Relaxed structures from a DFT study of a free-standing (001) film of 8 cation layers cut from antipolar orthorhombic (Pbca) ZrO2; indexed on a 10.1 × 5.3 × 5.1 Å cell, bare

They can include metastable forms, forms that only their symmetry keeps from distorting, and reference structures, such as a clean host or a free molecule. Many lattices were held, and may come from another functional. Learned potentials proposed many of the starting structures, and made any amorphous part.

A film (64 O and 32 Zr atoms), relaxed in r2SCAN+rVV10:
96
Lattice="5.2627 0 0 0 10.0684 0 0 0 34.1" pbc="T T F"
O 1.585 5.05 7.005
O 4.216 10.062 7.004
O 1.851 1.94 7.7
O 4.483 3.104 7.701
Zr 5.259 1.339 8.151
Zr 2.628 3.704 8.151
Zr 0.417 6.073 8.234
Zr 3.048 9.04 8.233
O 1.975 7.222 8.765
O 4.606 7.89 8.763
O 3.98 5.26 9.296
O 1.348 9.853 9.296
O 3.898 0.267 9.517
O 1.267 4.776 9.517
O 0.57 2.093 10.196
O 3.201 2.949 10.196
Zr 2.386 1.176 10.725
Zr 5.017 3.866 10.724
Zr 2.523 6.213 10.669
Zr 5.154 8.897 10.669
O 0.696 7.138 11.29
O 3.327 7.973 11.29
O 4.023 0.225 11.975
O 1.391 4.816 11.974
O 3.911 5.283 11.951
O 1.279 9.827 11.951
O 1.976 2.09 12.669
O 4.608 2.952 12.668
Zr 0.211 6.195 13.221
Zr 2.843 8.916 13.221
Zr 0.168 1.168 13.258
Zr 2.799 3.874 13.258
O 1.995 7.147 13.84
O 4.626 7.963 13.84
O 3.893 0.231 14.511
O 1.261 4.81 14.511
O 4.01 5.265 14.504
O 1.379 9.845 14.505
O 0.641 2.107 15.187
O 3.273 2.934 15.187
Zr 2.447 1.166 15.798
Zr 5.079 3.874 15.798
Zr 2.461 6.201 15.762
Zr 5.093 8.908 15.762
O 0.66 7.143 16.38
O 3.291 7.966 16.379
O 4.005 0.233 17.045
O 1.374 4.808 17.044
O 3.889 5.267 17.055
O 1.258 9.842 17.055
O 1.971 2.109 17.72
O 4.603 2.932 17.72
Zr 0.17 1.167 18.338
Zr 2.801 3.873 18.337
Zr 0.184 6.2 18.302
Zr 2.815 8.908 18.302
O 1.99 7.14 18.913
O 4.621 7.968 18.913
O 3.884 0.229 19.596
O 1.252 4.81 19.595
O 4.001 5.264 19.589
O 1.37 9.844 19.589
O 0.637 2.112 20.26
O 3.268 2.927 20.26
Zr 2.463 6.2 20.842
Zr 5.095 8.907 20.842
Zr 2.42 1.159 20.879
Zr 5.052 3.88 20.878
O 0.655 7.122 21.431
O 3.286 7.984 21.432
O 3.983 0.246 22.149
O 1.352 4.791 22.148
O 3.872 5.257 22.125
O 1.24 9.849 22.125
O 1.935 2.101 22.81
O 4.567 2.936 22.81
Zr 0.108 1.177 23.431
Zr 2.74 3.86 23.431
Zr 0.245 6.208 23.375
Zr 2.877 8.897 23.376
O 2.062 7.125 23.904
O 4.693 7.981 23.904
O 3.996 5.298 24.582
O 1.364 9.807 24.583
O 3.914 0.222 24.804
O 1.283 4.815 24.804
O 0.656 2.185 25.337
O 3.287 2.853 25.335
Zr 2.214 1.035 25.867
Zr 4.846 4.002 25.866
Zr 2.634 6.37 25.949
Zr 0.004 8.735 25.949
O 0.78 6.971 26.401
O 3.411 8.135 26.398
O 1.046 0.013 27.096
O 3.678 5.024 27.095

A film (64 O and 32 Zr atoms), relaxed in r2SCAN+rVV10:
96
Lattice="5.2627 0 0 0 10.0684 0 0 0 34.1" pbc="T T F"
O 4.207 5.117 6.995
O 1.577 9.984 6.995
O 4.082 2.125 7.435
O 1.451 2.906 7.435
Zr 0.484 1.324 8.047
Zr 3.116 3.707 8.047
Zr 0.025 6.144 8.26
Zr 2.656 8.955 8.261
O 1.922 7.136 8.65
O 4.553 7.963 8.651
O 3.866 0.207 9.38
O 1.235 4.824 9.38
O 3.979 5.239 9.525
O 1.348 9.86 9.526
O 0.746 2.143 10.061
O 3.377 2.888 10.062
Zr 2.413 6.168 10.649
Zr 5.044 8.93 10.65
Zr 2.501 1.172 10.744
Zr 5.132 3.859 10.744
O 0.609 7.135 11.251
O 3.24 7.963 11.251
O 4.01 0.218 11.964
O 1.379 4.812 11.963
O 3.874 5.263 12.005
O 1.242 9.835 12.005
O 1.989 2.116 12.645
O 4.621 2.914 12.644
Zr 0.163 6.203 13.212
Zr 2.794 8.896 13.212
Zr 0.188 1.151 13.273
Zr 2.82 3.879 13.273
O 1.973 7.14 13.835
O 4.604 7.958 13.836
O 3.888 0.223 14.501
O 1.257 4.807 14.501
O 4.012 5.265 14.534
O 1.381 9.833 14.535
O 0.66 2.105 15.186
O 3.292 2.925 15.187
Zr 2.457 1.159 15.807
Zr 5.089 3.872 15.807
Zr 2.453 6.196 15.766
Zr 5.085 8.903 15.766
O 0.655 7.14 16.386
O 3.286 7.959 16.386
O 4.008 0.226 17.049
O 1.377 4.805 17.048
O 3.889 5.261 17.068
O 1.257 9.837 17.068
O 1.978 2.105 17.727
O 4.609 2.925 17.726
Zr 0.176 1.161 18.346
Zr 2.808 3.87 18.346
Zr 0.185 6.197 18.31
Zr 2.816 8.902 18.31
O 1.993 7.136 18.921
O 4.625 7.963 18.922
O 3.89 0.225 19.602
O 1.259 4.805 19.602
O 4.008 5.26 19.6
O 1.376 9.839 19.6
O 0.646 2.108 20.268
O 3.277 2.923 20.269
Zr 2.429 1.155 20.887
Zr 5.061 3.875 20.887
Zr 2.47 6.196 20.851
Zr 5.102 8.903 20.851
O 0.662 7.118 21.441
O 3.293 7.981 21.44
O 3.88 5.254 22.135
O 1.248 9.845 22.135
O 3.992 0.243 22.158
O 1.361 4.788 22.157
O 1.945 2.097 22.819
O 4.577 2.933 22.819
Zr 0.118 1.174 23.44
Zr 2.75 3.857 23.44
Zr 0.253 6.204 23.385
Zr 2.885 8.894 23.385
O 2.07 7.121 23.913
O 4.701 7.976 23.913
O 4.004 5.294 24.592
O 1.373 9.803 24.593
O 3.923 0.218 24.814
O 1.291 4.81 24.813
O 0.666 2.181 25.346
O 3.297 2.848 25.344
Zr 2.222 1.03 25.877
Zr 4.853 3.997 25.876
Zr 2.642 6.366 25.958
Zr 0.011 8.731 25.958
O 0.787 6.966 26.409
O 3.419 8.131 26.409
O 1.054 0.008 27.105
O 3.685 5.02 27.105

A film (64 O and 32 Zr atoms), relaxed in r2SCAN+rVV10:
96
Lattice="5.2627 0 0 0 10.0684 0 0 0 34.4" pbc="T T F"
O 1.721 8.205 7.014
O 4.013 0.46 7.329
O 1.995 5.302 7.322
O 1.109 2.588 7.581
Zr 0.857 6.782 8.014
Zr 2.947 9.144 8.26
Zr 5.183 1.422 8.587
Zr 2.173 3.878 8.668
O 4.483 7.854 8.814
O 1.386 0.156 9.375
O 3.763 2.621 9.617
O 0.898 5.212 9.648
O 1.776 7.679 9.576
O 3.532 5.11 9.816
O 3.945 0.078 9.903
O 1.138 2.632 10.271
Zr 0.001 8.713 10.701
Zr 4.954 4.05 10.912
Zr 2.544 1.182 10.996
Zr 2.408 6.269 11.069
O 3.457 7.91 11.644
O 0.669 7.192 11.842
O 1.309 9.874 12.007
O 1.348 4.777 12.23
O 4.009 0.209 12.303
O 3.895 5.277 12.329
O 4.437 2.808 12.581
O 1.916 2.109 12.874
Zr 2.87 8.871 13.446
Zr 0.16 1.125 13.461
Zr 2.785 3.855 13.541
Zr 0.183 6.18 13.595
O 2.006 7.106 14.175
O 4.572 7.904 14.234
O 1.349 9.814 14.689
O 3.88 0.185 14.79
O 1.26 4.757 14.806
O 4.001 5.186 14.837
O 0.644 2.095 15.382
O 3.311 2.852 15.385
Zr 2.427 1.119 16.027
Zr 5.069 8.892 16.046
Zr 5.082 3.828 16.107
Zr 2.459 6.189 16.066
O 0.652 7.12 16.677
O 3.293 7.937 16.72
O 3.996 0.223 17.325
O 1.366 4.79 17.339
O 1.26 9.825 17.308
O 3.881 5.232 17.361
O 1.945 2.109 17.948
O 4.582 2.896 17.996
Zr 0.171 1.141 18.612
Zr 2.788 3.851 18.631
Zr 0.175 6.187 18.593
Zr 2.815 8.894 18.593
O 1.982 7.129 19.213
O 4.617 7.955 19.216
O 3.879 0.219 19.883
O 1.247 4.797 19.888
O 3.996 5.248 19.885
O 1.362 9.834 19.866
O 0.642 2.106 20.528
O 3.266 2.908 20.545
Zr 2.459 6.189 21.133
Zr 5.09 8.894 21.133
Zr 2.414 1.144 21.167
Zr 5.048 3.867 21.168
O 0.652 7.112 21.729
O 3.283 7.974 21.725
O 3.981 0.236 22.44
O 1.349 4.779 22.44
O 3.868 5.245 22.418
O 1.238 9.839 22.411
O 1.929 2.092 23.095
O 4.562 2.922 23.097
Zr 0.106 1.167 23.722
Zr 2.738 3.85 23.722
Zr 0.244 6.197 23.668
Zr 2.876 8.885 23.667
O 2.061 7.113 24.196
O 4.691 7.97 24.196
O 3.994 5.285 24.875
O 1.363 9.796 24.872
O 3.913 0.21 25.095
O 1.281 4.801 25.096
O 0.656 2.172 25.628
O 3.287 2.839 25.625
Zr 2.214 1.022 26.158
Zr 4.844 3.988 26.158
Zr 2.633 6.358 26.24
Zr 0.002 8.724 26.238
O 0.777 6.958 26.688
O 3.409 8.124 26.689
O 1.045 0 27.386
O 3.675 5.011 27.386
